Relaxed surfaces of MnN (P4/mmm)

Miller indices refer to the conventional cell with roughly a = 11.9 Å, c = 4.1 Å. A slab's termination, or an adsorbate's site, needn't be the most stable one. Unless it was free, the lattice is the bulk crystal's, which may come from another functional.

A (110) slab (31 Mn and 31 N atoms, net moment 3.5 μB), relaxed in RPBE with the first 32 atoms held:
62
Lattice="4.1355 0 0 0 16.8704 0 0 0 20.7363" pbc="T T F"
Mn 0 0 5.931
N 2.068 0 5.877
Mn 2.068 2.113 5.944
N 2.068 4.194 5.94
N 0 6.312 5.95
Mn 2.068 6.318 5.944
Mn 0 8.435 5.938
N 2.068 8.435 5.931
N 0 10.558 5.95
Mn 2.068 10.552 5.944
N 2.068 12.676 5.94
Mn 2.068 14.757 5.944
N 0 2.098 5.98
Mn 0 4.186 5.955
Mn 0 12.684 5.955
N 0 14.772 5.98
N 0 0 7.942
Mn 2.068 0 7.972
N 0 4.208 8.041
Mn 2.068 4.215 8.018
Mn 0 6.33 8.039
N 2.068 6.332 8.041
N 0 8.435 8.021
Mn 2.068 8.435 8.025
Mn 0 10.54 8.039
N 2.068 10.538 8.041
N 0 12.662 8.041
Mn 2.068 12.655 8.018
Mn 0 2.01 8.134
N 2.068 2.045 8.099
N 2.068 14.825 8.099
Mn 0 14.86 8.134
Mn 2.068 2.137 10.12
N 0 2.179 10.111
Mn 0 4.212 10.138
N 2.068 4.249 10.068
N 0 6.303 10.08
Mn 2.068 6.301 10.104
Mn 0 8.435 10.105
N 2.068 8.435 10.074
N 0 10.568 10.08
Mn 2.068 10.569 10.104
N 2.068 12.621 10.068
Mn 0 12.658 10.138
N 0 14.692 10.111
Mn 2.068 14.734 10.12
Mn 0 1.912 12.13
N 2.068 2.017 12.128
N 2.068 14.853 12.128
Mn 0 14.959 12.13
N 0 4.194 12.189
Mn 2.068 4.231 12.212
Mn 0 6.318 12.201
N 2.068 6.312 12.2
N 0 8.435 12.2
Mn 2.068 8.435 12.185
Mn 0 10.553 12.201
N 2.068 10.558 12.2
Mn 2.068 12.64 12.212
N 0 12.677 12.189
Mn 2.068 0 12.423
N 0 0 12.617

A (110) slab (31 Mn and 31 N atoms, net moment 3.5 μB), relaxed in RPBE with the first 30 atoms held:
62
Lattice="4.1355 0 0 0 16.8704 0 0 0 20.7363" pbc="T T F"
N 0 0 5.616
Mn 2.068 0 5.804
N 0 4.204 6.017
Mn 2.068 4.237 5.977
Mn 0 6.314 5.99
N 2.068 6.318 5.988
N 0 8.435 5.991
Mn 2.068 8.435 5.997
Mn 0 10.556 5.99
N 2.068 10.553 5.988
Mn 2.068 12.633 5.977
N 0 12.667 6.017
Mn 0 1.916 6.093
N 2.068 2.022 6.086
N 2.068 14.848 6.086
Mn 0 14.954 6.093
N 0 2.202 8.092
Mn 2.068 2.172 8.092
Mn 0 4.237 8.092
N 2.068 4.254 8.092
N 0 6.312 8.092
Mn 2.068 6.316 8.092
Mn 0 8.435 8.092
N 2.068 8.435 8.092
N 0 10.558 8.092
Mn 2.068 10.554 8.092
Mn 0 12.634 8.092
N 2.068 12.616 8.092
N 0 14.668 8.092
Mn 2.068 14.698 8.092
Mn 0 2.028 10.099
N 2.068 2.052 10.114
N 0 4.208 10.124
N 2.068 6.33 10.135
N 0 8.435 10.136
N 2.068 10.541 10.135
N 0 12.663 10.124
Mn 0 14.843 10.099
N 2.068 14.819 10.114
N 0 0 10.231
Mn 2.068 4.215 10.164
Mn 0 6.336 10.168
Mn 2.068 8.435 10.174
Mn 0 10.534 10.168
Mn 2.068 12.655 10.164
Mn 2.068 0 10.283
N 0 2.104 12.227
Mn 0 4.198 12.245
N 0 6.315 12.25
Mn 2.068 6.316 12.25
N 0 10.555 12.25
Mn 2.068 10.554 12.25
Mn 0 12.672 12.245
N 0 14.767 12.227
Mn 0 0 12.251
N 2.068 0 12.336
Mn 2.068 2.132 12.268
N 2.068 4.202 12.257
Mn 0 8.435 12.252
N 2.068 8.435 12.259
N 2.068 12.668 12.257
Mn 2.068 14.738 12.268

A (110) slab with H added as an adsorbate (1 H, 62 Mn and 62 N atoms, net moment 6.7 μB), relaxed in RPBE with the first 64 atoms held:
125
Lattice="8.271 0 0 0 16.8704 0 0 0 20.7363" pbc="T T F"
Mn 0 0 5.931
N 2.068 0 5.877
Mn 4.135 0 5.931
N 6.203 0 5.877
Mn 2.068 2.113 5.944
Mn 6.203 2.113 5.944
N 2.068 4.194 5.94
N 6.203 4.194 5.94
N 0 6.312 5.95
Mn 2.068 6.318 5.944
N 4.135 6.312 5.95
Mn 6.203 6.318 5.944
Mn 0 8.435 5.938
N 2.068 8.435 5.931
Mn 4.135 8.435 5.938
N 6.203 8.435 5.931
N 0 10.558 5.95
Mn 2.068 10.552 5.944
N 4.135 10.558 5.95
Mn 6.203 10.552 5.944
N 2.068 12.676 5.94
N 6.203 12.676 5.94
Mn 2.068 14.757 5.944
Mn 6.203 14.757 5.944
N 0 2.098 5.98
N 4.135 2.098 5.98
Mn 0 4.186 5.955
Mn 4.135 4.186 5.955
Mn 0 12.684 5.955
Mn 4.135 12.684 5.955
N 0 14.772 5.98
N 4.135 14.772 5.98
N 0 0 7.942
N 4.135 0 7.942
Mn 2.068 0 7.972
Mn 6.203 0 7.972
N 0 4.208 8.041
Mn 2.068 4.215 8.018
N 4.135 4.208 8.041
Mn 6.203 4.215 8.018
Mn 0 6.33 8.039
N 2.068 6.332 8.041
Mn 4.135 6.33 8.039
N 6.203 6.332 8.041
N 0 8.435 8.021
Mn 2.068 8.435 8.025
N 4.135 8.435 8.021
Mn 6.203 8.435 8.025
Mn 0 10.54 8.039
N 2.068 10.538 8.041
Mn 4.135 10.54 8.039
N 6.203 10.538 8.041
N 0 12.662 8.041
Mn 2.068 12.655 8.018
N 4.135 12.662 8.041
Mn 6.203 12.655 8.018
Mn 0 2.01 8.134
N 2.068 2.045 8.099
Mn 4.135 2.01 8.134
N 6.203 2.045 8.099
N 2.068 14.825 8.099
N 6.203 14.825 8.099
Mn 0 14.86 8.134
Mn 4.135 14.86 8.134
Mn 2.064 2.13 10.118
Mn 6.207 2.13 10.118
N 0 2.179 10.111
N 4.135 2.189 10.106
Mn 0 4.22 10.117
Mn 4.135 4.219 10.123
N 2.068 4.251 10.067
N 6.203 4.251 10.067
N 0 6.301 10.08
Mn 2.068 6.302 10.102
N 4.135 6.304 10.079
Mn 6.203 6.302 10.102
Mn 0 8.435 10.102
N 2.067 8.435 10.074
Mn 4.135 8.435 10.102
N 6.204 8.435 10.074
N 0 10.57 10.08
Mn 2.068 10.568 10.102
N 4.135 10.566 10.079
Mn 6.203 10.568 10.102
N 2.068 12.62 10.067
N 6.203 12.62 10.067
Mn 0 12.651 10.117
Mn 4.135 12.651 10.123
N 0 14.692 10.111
Mn 2.064 14.741 10.118
N 4.135 14.681 10.106
Mn 6.207 14.741 10.118
N 2.07 2.019 12.131
Mn 4.135 1.97 12.132
N 6.201 2.019 12.131
N 2.07 14.851 12.131
Mn 4.135 14.901 12.132
N 6.201 14.851 12.131
Mn 0 2.055 12.153
N 0 4.179 12.195
Mn 2.077 4.232 12.204
N 4.135 4.195 12.19
Mn 6.194 4.232 12.204
Mn 0 6.324 12.197
N 2.068 6.318 12.2
Mn 4.135 6.322 12.196
N 6.203 6.318 12.2
N 0 8.435 12.203
Mn 2.068 8.435 12.183
N 4.135 8.435 12.199
Mn 6.203 8.435 12.183
Mn 0 10.546 12.197
Mn 4.135 10.548 12.196
N 2.068 10.553 12.2
N 6.203 10.553 12.2
Mn 2.077 12.638 12.204
Mn 6.194 12.638 12.204
N 0 12.691 12.195
N 4.135 12.675 12.19
Mn 0 14.816 12.153
Mn 2.151 0 12.38
Mn 6.12 0 12.38
N 4.135 0 12.581
N 0 0 12.809
H 0 0 13.842

A (110) slab (62 Mn and 62 N atoms, net moment 7.1 μB), relaxed in RPBE with the first 64 atoms held:
124
Lattice="8.271 0 0 0 16.8704 0 0 0 20.7363" pbc="T T F"
Mn 0 0 5.931
N 2.068 0 5.877
Mn 4.135 0 5.931
N 6.203 0 5.877
Mn 2.068 2.113 5.944
Mn 6.203 2.113 5.944
N 2.068 4.194 5.94
N 6.203 4.194 5.94
N 0 6.312 5.95
Mn 2.068 6.318 5.944
N 4.135 6.312 5.95
Mn 6.203 6.318 5.944
Mn 0 8.435 5.938
N 2.068 8.435 5.931
Mn 4.135 8.435 5.938
N 6.203 8.435 5.931
N 0 10.558 5.95
Mn 2.068 10.552 5.944
N 4.135 10.558 5.95
Mn 6.203 10.552 5.944
N 2.068 12.676 5.94
N 6.203 12.676 5.94
Mn 2.068 14.757 5.944
Mn 6.203 14.757 5.944
N 0 2.098 5.98
N 4.135 2.098 5.98
Mn 0 4.186 5.955
Mn 4.135 4.186 5.955
Mn 0 12.684 5.955
Mn 4.135 12.684 5.955
N 0 14.772 5.98
N 4.135 14.772 5.98
N 0 0 7.942
N 4.135 0 7.942
Mn 2.068 0 7.972
Mn 6.203 0 7.972
N 0 4.208 8.041
Mn 2.068 4.215 8.018
N 4.135 4.208 8.041
Mn 6.203 4.215 8.018
Mn 0 6.33 8.039
N 2.068 6.332 8.041
Mn 4.135 6.33 8.039
N 6.203 6.332 8.041
N 0 8.435 8.021
Mn 2.068 8.435 8.025
N 4.135 8.435 8.021
Mn 6.203 8.435 8.025
Mn 0 10.54 8.039
N 2.068 10.538 8.041
Mn 4.135 10.54 8.039
N 6.203 10.538 8.041
N 0 12.662 8.041
Mn 2.068 12.655 8.018
N 4.135 12.662 8.041
Mn 6.203 12.655 8.018
Mn 0 2.01 8.134
N 2.068 2.045 8.099
Mn 4.135 2.01 8.134
N 6.203 2.045 8.099
N 2.068 14.825 8.099
N 6.203 14.825 8.099
Mn 0 14.86 8.134
Mn 4.135 14.86 8.134
Mn 2.068 2.14 10.122
Mn 6.203 2.14 10.122
N 0 2.177 10.111
N 4.135 2.178 10.111
Mn 0 4.213 10.136
Mn 4.135 4.213 10.136
N 2.068 4.25 10.066
N 6.203 4.25 10.066
N 0 6.303 10.079
Mn 2.068 6.303 10.103
N 4.135 6.303 10.08
Mn 6.203 6.303 10.103
Mn 0 8.435 10.104
N 2.068 8.435 10.074
Mn 4.135 8.435 10.104
N 6.203 8.435 10.074
N 0 10.567 10.079
Mn 2.068 10.568 10.103
N 4.135 10.567 10.08
Mn 6.203 10.568 10.103
N 2.068 12.62 10.066
N 6.203 12.62 10.066
Mn 0 12.657 10.136
Mn 4.135 12.657 10.136
N 0 14.693 10.111
Mn 2.068 14.73 10.122
N 4.135 14.693 10.111
Mn 6.203 14.73 10.122
Mn 0 1.909 12.132
Mn 4.135 1.914 12.133
N 2.067 2.019 12.13
N 6.204 2.019 12.13
N 2.067 14.851 12.13
N 6.204 14.851 12.13
Mn 0 14.961 12.132
Mn 4.135 14.956 12.133
N 0 4.201 12.187
Mn 2.067 4.234 12.214
N 4.135 4.195 12.187
Mn 6.204 4.234 12.214
Mn 0 6.319 12.198
N 2.067 6.315 12.198
Mn 4.135 6.319 12.199
N 6.204 6.315 12.198
N 0 8.435 12.198
Mn 2.068 8.435 12.185
N 4.135 8.435 12.2
Mn 6.203 8.435 12.185
Mn 0 10.551 12.198
N 2.067 10.555 12.198
Mn 4.135 10.551 12.199
N 6.204 10.555 12.198
Mn 2.067 12.637 12.214
Mn 6.204 12.637 12.214
N 0 12.669 12.187
N 4.135 12.676 12.187
Mn 2.068 0 12.425
Mn 6.202 0 12.425
N 0 0 12.625
N 4.135 0 12.621

A (110) slab with OH added as an adsorbate (1 H, 62 Mn, 62 N and 1 O atoms, net moment 7.8 μB), relaxed in RPBE with the first 64 atoms held:
126
Lattice="8.271 0 0 0 16.8704 0 0 0 20.7363" pbc="T T F"
Mn 0 0 5.931
N 2.068 0 5.877
Mn 4.135 0 5.931
N 6.203 0 5.877
Mn 2.068 2.113 5.944
Mn 6.203 2.113 5.944
N 2.068 4.194 5.94
N 6.203 4.194 5.94
N 0 6.312 5.95
Mn 2.068 6.318 5.944
N 4.135 6.312 5.95
Mn 6.203 6.318 5.944
Mn 0 8.435 5.938
N 2.068 8.435 5.931
Mn 4.135 8.435 5.938
N 6.203 8.435 5.931
N 0 10.558 5.95
Mn 2.068 10.552 5.944
N 4.135 10.558 5.95
Mn 6.203 10.552 5.944
N 2.068 12.676 5.94
N 6.203 12.676 5.94
Mn 2.068 14.757 5.944
Mn 6.203 14.757 5.944
N 0 2.098 5.98
N 4.135 2.098 5.98
Mn 0 4.186 5.955
Mn 4.135 4.186 5.955
Mn 0 12.684 5.955
Mn 4.135 12.684 5.955
N 0 14.772 5.98
N 4.135 14.772 5.98
N 0 0 7.942
N 4.135 0 7.942
Mn 2.068 0 7.972
Mn 6.203 0 7.972
N 0 4.208 8.041
Mn 2.068 4.215 8.018
N 4.135 4.208 8.041
Mn 6.203 4.215 8.018
Mn 0 6.33 8.039
N 2.068 6.332 8.041
Mn 4.135 6.33 8.039
N 6.203 6.332 8.041
N 0 8.435 8.021
Mn 2.068 8.435 8.025
N 4.135 8.435 8.021
Mn 6.203 8.435 8.025
Mn 0 10.54 8.039
N 2.068 10.538 8.041
Mn 4.135 10.54 8.039
N 6.203 10.538 8.041
N 0 12.662 8.041
Mn 2.068 12.655 8.018
N 4.135 12.662 8.041
Mn 6.203 12.655 8.018
Mn 0 2.01 8.134
N 2.068 2.045 8.099
Mn 4.135 2.01 8.134
N 6.203 2.045 8.099
N 2.068 14.825 8.099
N 6.203 14.825 8.099
Mn 0 14.86 8.134
Mn 4.135 14.86 8.134
N 4.138 2.224 10.122
N 8.269 2.225 10.122
N 6.205 4.268 10.108
Mn 2.068 6.323 10.102
N 4.138 6.348 10.066
N 8.269 6.347 10.067
Mn 6.204 6.351 10.076
N 6.204 8.45 10.056
Mn 0.001 8.48 10.088
N 2.068 8.451 10.055
Mn 4.134 8.479 10.089
N 0 10.559 10.069
Mn 2.068 10.558 10.079
N 4.136 10.559 10.07
Mn 6.203 10.554 10.079
Mn 0 12.618 10.088
N 2.068 12.591 10.053
Mn 4.136 12.619 10.088
N 6.203 12.592 10.055
N 0.001 14.669 10.136
Mn 2.068 14.659 10.116
N 4.134 14.67 10.136
Mn 6.203 14.671 10.117
Mn 2.068 2.127 10.173
Mn 6.203 2.061 10.168
Mn 0.004 4.24 10.239
Mn 4.137 4.241 10.235
N 2.069 4.265 10.187
Mn 0.011 1.226 11.864
Mn 4.123 1.239 11.876
N 2.064 1.41 11.959
N 6.204 1.483 12.014
N 4.149 4.438 12.167
N 8.263 4.437 12.184
Mn 6.197 4.462 12.182
Mn 4.14 6.433 12.202
N 6.204 6.441 12.193
Mn 8.266 6.439 12.198
N 2.067 6.45 12.172
Mn 2.069 8.481 12.19
N 4.14 8.479 12.189
Mn 6.203 8.484 12.189
N 8.267 8.479 12.19
Mn 0 10.545 12.189
N 2.068 10.541 12.19
Mn 4.135 10.545 12.189
N 6.203 10.538 12.193
Mn 2.068 12.553 12.243
N 4.137 12.597 12.221
Mn 6.203 12.556 12.236
N 8.27 12.597 12.221
N 2.068 14.602 12.156
N 6.203 14.611 12.152
Mn -0.001 14.653 12.182
Mn 4.136 14.654 12.18
Mn 2.06 4.443 12.4
Mn 2.068 16.502 12.699
Mn 6.202 16.527 12.675
N 4.141 16.468 12.89
N 8.265 16.466 12.894
O 2.098 4.091 14.219
H 1.2 3.998 14.58

A (110) slab with OH added as an adsorbate (1 H, 62 Mn, 62 N and 1 O atoms, net moment 6.9 μB), relaxed in RPBE with the first 60 atoms held:
126
Lattice="8.271 0 0 0 16.8704 0 0 0 20.7363" pbc="T T F"
N 0 0 5.616
N 4.135 0 5.616
Mn 2.068 0 5.804
Mn 6.203 0 5.804
N 0 4.204 6.017
Mn 2.068 4.237 5.977
N 4.135 4.204 6.017
Mn 6.203 4.237 5.977
Mn 0 6.314 5.99
N 2.068 6.318 5.988
Mn 4.135 6.314 5.99
N 6.203 6.318 5.988
N 0 8.435 5.991
Mn 2.068 8.435 5.997
N 4.135 8.435 5.991
Mn 6.203 8.435 5.997
Mn 0 10.556 5.99
N 2.068 10.553 5.988
Mn 4.135 10.556 5.99
N 6.203 10.553 5.988
Mn 2.068 12.633 5.977
Mn 6.203 12.633 5.977
N 0 12.667 6.017
N 4.135 12.667 6.017
Mn 0 1.916 6.093
Mn 4.135 1.916 6.093
N 2.068 2.022 6.086
N 6.203 2.022 6.086
N 2.068 14.848 6.086
N 6.203 14.848 6.086
Mn 0 14.954 6.093
Mn 4.135 14.954 6.093
N 0 2.202 8.092
Mn 2.068 2.172 8.092
N 4.135 2.202 8.092
Mn 6.203 2.172 8.092
Mn 0 4.237 8.092
Mn 4.135 4.237 8.092
N 2.068 4.254 8.092
N 6.203 4.254 8.092
N 0 6.312 8.092
Mn 2.068 6.316 8.092
N 4.135 6.312 8.092
Mn 6.203 6.316 8.092
Mn 0 8.435 8.092
N 2.068 8.435 8.092
Mn 4.135 8.435 8.092
N 6.203 8.435 8.092
N 0 10.558 8.092
Mn 2.068 10.554 8.092
N 4.135 10.558 8.092
Mn 6.203 10.554 8.092
Mn 0 12.634 8.092
N 2.068 12.616 8.092
Mn 4.135 12.634 8.092
N 6.203 12.616 8.092
N 0 14.668 8.092
Mn 2.068 14.698 8.092
N 4.135 14.668 8.092
Mn 6.203 14.698 8.092
Mn 4.138 2.022 10.106
Mn 8.268 2.022 10.106
N 6.203 2.051 10.112
N 4.138 4.214 10.119
N 8.269 4.214 10.119
N 2.068 6.332 10.134
N 6.203 6.332 10.133
N 0.001 8.437 10.135
N 4.134 8.437 10.135
N 2.068 10.54 10.133
N 6.203 10.541 10.134
N -0.001 12.659 10.123
N 4.136 12.659 10.123
Mn 0.002 14.837 10.1
N 2.068 14.818 10.107
Mn 4.133 14.837 10.1
N 6.203 14.815 10.113
N 2.068 2.047 10.17
Mn 2.068 4.203 10.181
Mn 6.203 4.217 10.163
Mn 0 6.341 10.167
Mn 4.136 6.341 10.167
Mn 2.068 8.439 10.161
Mn 6.203 8.437 10.169
Mn -0.001 10.534 10.163
Mn 4.136 10.534 10.163
Mn 2.068 12.646 10.165
Mn 6.203 12.652 10.163
N 0.003 16.866 10.223
N 4.133 16.866 10.223
Mn 2.068 0.02 10.302
Mn 6.203 0 10.277
N 4.141 2.102 12.165
N 8.266 2.102 12.165
N 2.068 4.203 12.236
Mn 4.146 4.205 12.225
Mn 8.261 4.205 12.225
Mn 2.068 6.343 12.248
N 4.139 6.318 12.246
Mn 6.203 6.322 12.247
N 8.267 6.318 12.246
Mn -0.001 8.441 12.249
Mn 4.136 8.441 12.249
Mn 2.068 10.544 12.248
N 4.136 10.553 12.249
Mn 6.203 10.551 12.248
N 8.27 10.553 12.249
Mn 0 12.667 12.241
N 2.068 12.66 12.249
Mn 4.135 12.667 12.241
N 4.137 14.763 12.222
N 8.269 14.763 12.222
Mn 4.139 16.861 12.238
Mn 8.268 16.861 12.238
Mn 6.203 2.125 12.268
N 6.203 4.206 12.253
N 2.068 8.446 12.261
N 6.203 8.436 12.256
N 6.203 12.666 12.255
Mn 2.068 14.73 12.28
Mn 6.203 14.734 12.269
N 2.068 16.827 12.288
N 6.203 16.868 12.329
Mn 2.068 2.16 12.453
O 2.068 2.096 14.31
H 2.068 2.989 14.695

A (110) slab (62 Mn and 62 N atoms, net moment 7.5 μB), relaxed in RPBE with the first 64 atoms held:
124
Lattice="8.271 0 0 0 16.8704 0 0 0 20.7363" pbc="T T F"
Mn 0 0 5.931
N 2.068 0 5.877
Mn 4.135 0 5.931
N 6.203 0 5.877
Mn 2.068 2.113 5.944
Mn 6.203 2.113 5.944
N 2.068 4.194 5.94
N 6.203 4.194 5.94
N 0 6.312 5.95
Mn 2.068 6.318 5.944
N 4.135 6.312 5.95
Mn 6.203 6.318 5.944
Mn 0 8.435 5.938
N 2.068 8.435 5.931
Mn 4.135 8.435 5.938
N 6.203 8.435 5.931
N 0 10.558 5.95
Mn 2.068 10.552 5.944
N 4.135 10.558 5.95
Mn 6.203 10.552 5.944
N 2.068 12.676 5.94
N 6.203 12.676 5.94
Mn 2.068 14.757 5.944
Mn 6.203 14.757 5.944
N 0 2.098 5.98
N 4.135 2.098 5.98
Mn 0 4.186 5.955
Mn 4.135 4.186 5.955
Mn 0 12.684 5.955
Mn 4.135 12.684 5.955
N 0 14.772 5.98
N 4.135 14.772 5.98
N 0 0 7.942
N 4.135 0 7.942
Mn 2.068 0 7.972
Mn 6.203 0 7.972
N 0 4.208 8.041
Mn 2.068 4.215 8.018
N 4.135 4.208 8.041
Mn 6.203 4.215 8.018
Mn 0 6.33 8.039
N 2.068 6.332 8.041
Mn 4.135 6.33 8.039
N 6.203 6.332 8.041
N 0 8.435 8.021
Mn 2.068 8.435 8.025
N 4.135 8.435 8.021
Mn 6.203 8.435 8.025
Mn 0 10.54 8.039
N 2.068 10.538 8.041
Mn 4.135 10.54 8.039
N 6.203 10.538 8.041
N 0 12.662 8.041
Mn 2.068 12.655 8.018
N 4.135 12.662 8.041
Mn 6.203 12.655 8.018
Mn 0 2.01 8.134
N 2.068 2.045 8.099
Mn 4.135 2.01 8.134
N 6.203 2.045 8.099
N 2.068 14.825 8.099
N 6.203 14.825 8.099
Mn 0 14.86 8.134
Mn 4.135 14.86 8.134
N 0 2.211 10.123
N 4.136 2.211 10.123
N 2.068 4.267 10.099
N 6.203 4.266 10.102
N 0 6.343 10.071
Mn 2.068 6.347 10.075
N 4.136 6.343 10.071
Mn 6.204 6.346 10.076
N 2.068 8.448 10.063
N 6.203 8.449 10.063
Mn 0 8.474 10.09
Mn 4.135 8.474 10.09
N 0 10.56 10.072
Mn 2.068 10.556 10.083
N 4.136 10.56 10.072
Mn 6.203 10.555 10.083
Mn 0 12.622 10.091
N 2.068 12.595 10.057
Mn 4.135 12.622 10.091
N 6.203 12.595 10.057
N 0 14.67 10.13
Mn 2.068 14.674 10.115
N 4.135 14.67 10.13
Mn 6.203 14.678 10.116
Mn 2.068 2.05 10.17
Mn 6.203 2.053 10.171
Mn 0 4.233 10.22
Mn 4.136 4.233 10.22
Mn 0 1.358 11.937
Mn 4.135 1.358 11.937
N 2.067 1.593 12.062
N 6.203 1.594 12.062
N 2.068 14.638 12.147
N 6.203 14.637 12.146
N -0.001 4.41 12.199
Mn 2.068 4.447 12.173
N 4.136 4.409 12.199
Mn 6.203 4.445 12.17
Mn 0 6.413 12.212
N 2.068 6.422 12.202
Mn 4.135 6.413 12.212
N 6.203 6.42 12.201
N 0 8.474 12.197
Mn 2.068 8.481 12.184
N 4.136 8.473 12.197
Mn 6.203 8.48 12.183
Mn 0 10.549 12.19
N 2.068 10.543 12.198
Mn 4.135 10.549 12.19
N 6.203 10.543 12.198
N 0 12.616 12.215
Mn 2.068 12.572 12.231
N 4.135 12.616 12.215
Mn 6.203 12.573 12.229
Mn 0 14.693 12.166
Mn 4.136 14.693 12.166
Mn 2.068 16.579 12.616
Mn 6.203 16.58 12.613
N 4.136 16.529 12.839
N 8.27 16.529 12.839
